Relaxed surfaces of IGa3O8 (Cmmm)

Miller indices refer to the conventional cell with roughly a = 6.4 Å, b = 6.5 Å, c = 6.0 Å. A slab's termination, or an adsorbate's site, needn't be the most stable one. Unless it was free, the lattice is the bulk crystal's, which may come from another functional.

A (010) slab (12 Ga, 4 I and 32 O atoms), relaxed in r2SCAN+rVV10:
48
Lattice="6.0763 0 0 0 6.3123 0 0 0 26.7922" pbc="T T F"
O 1.393 0 7.19
O 4.684 0 7.19
Ga 3.038 0 8.315
I 0 0 8.381
O 3.038 1.923 8.433
O 0 1.96 8.388
O 0 4.353 8.388
O 3.038 4.39 8.433
Ga 1.593 3.156 8.647
Ga 4.483 3.156 8.647
O 1.398 0 9.699
O 4.678 0 9.699
O 1.415 3.156 10.568
O 4.661 3.156 10.568
Ga 1.601 0 11.667
Ga 4.475 0 11.667
O 0 1.266 11.768
O 3.038 1.262 11.751
I 0 3.156 11.822
O 0 5.046 11.768
O 3.038 5.051 11.751
Ga 3.038 3.156 11.85
O 1.415 3.156 13.055
O 4.661 3.156 13.055
O 1.415 0 13.737
O 4.661 0 13.737
Ga 3.038 0 14.942
I 0 0 14.97
O 0 1.89 15.024
O 3.038 1.895 15.041
O 0 4.422 15.024
O 3.038 4.418 15.041
Ga 1.601 3.156 15.126
Ga 4.475 3.156 15.126
O 1.415 0 16.224
O 4.661 0 16.224
O 1.398 3.156 17.093
O 4.678 3.156 17.093
Ga 1.593 0 18.145
Ga 4.483 0 18.145
O 0 1.196 18.404
O 3.038 1.233 18.359
I 0 3.156 18.412
O 0 5.116 18.404
O 3.038 5.079 18.359
Ga 3.038 3.156 18.477
O 1.393 3.156 19.603
O 4.684 3.156 19.603

A (010) slab (18 Ga, 6 I and 48 O atoms), relaxed in r2SCAN+rVV10 with the first 24 atoms held:
72
Lattice="6.0763 0 0 0 6.3123 0 0 0 33.4462" pbc="T T F"
O 1.421 0 13.794
O 4.655 0 13.794
I 0 0 15.06
Ga 3.038 0 15.06
O 0 1.917 15.06
O 3.038 1.901 15.06
Ga 1.595 3.156 15.06
Ga 4.482 3.156 15.06
O 0 4.395 15.06
O 3.038 4.411 15.06
O 1.421 0 16.325
O 4.655 0 16.325
O 1.421 3.156 17.121
O 4.655 3.156 17.121
Ga 1.595 0 18.387
Ga 4.482 0 18.387
O 0 1.239 18.387
O 3.038 1.255 18.387
I 0 3.156 18.387
Ga 3.038 3.156 18.387
O 0 5.073 18.387
O 3.038 5.057 18.387
O 1.421 3.156 19.652
O 4.655 3.156 19.652
O 1.392 0 7.226
O 4.684 0 7.226
I 0 0 8.418
Ga 3.038 0 8.351
O 0 1.961 8.41
O 0 4.351 8.41
O 3.038 1.923 8.45
O 3.038 4.389 8.45
Ga 1.593 3.156 8.654
Ga 4.484 3.156 8.654
O 1.397 0 9.738
O 4.679 0 9.738
O 1.416 3.156 10.576
O 4.66 3.156 10.576
Ga 1.602 0 11.725
Ga 4.474 0 11.725
O 0 1.269 11.795
O 3.038 1.263 11.777
I 0 3.156 11.823
Ga 3.038 3.156 11.844
O 0 5.043 11.795
O 3.038 5.049 11.777
O 1.418 3.156 13.053
O 4.658 3.156 13.053
O 1.418 0 20.393
O 4.658 0 20.393
I 0 0 21.623
Ga 3.038 0 21.602
O 0 1.887 21.651
O 3.038 1.893 21.67
Ga 1.602 3.156 21.721
Ga 4.474 3.156 21.721
O 0 4.425 21.651
O 3.038 4.42 21.67
O 1.416 0 22.871
O 4.66 0 22.871
O 1.397 3.156 23.708
O 4.679 3.156 23.708
Ga 1.593 0 24.792
Ga 4.484 0 24.792
O 0 1.195 25.036
O 3.038 1.233 24.996
I 0 3.156 25.029
O 0 5.117 25.036
O 3.038 5.08 24.996
Ga 3.038 3.156 25.095
O 1.392 3.156 26.221
O 4.684 3.156 26.221
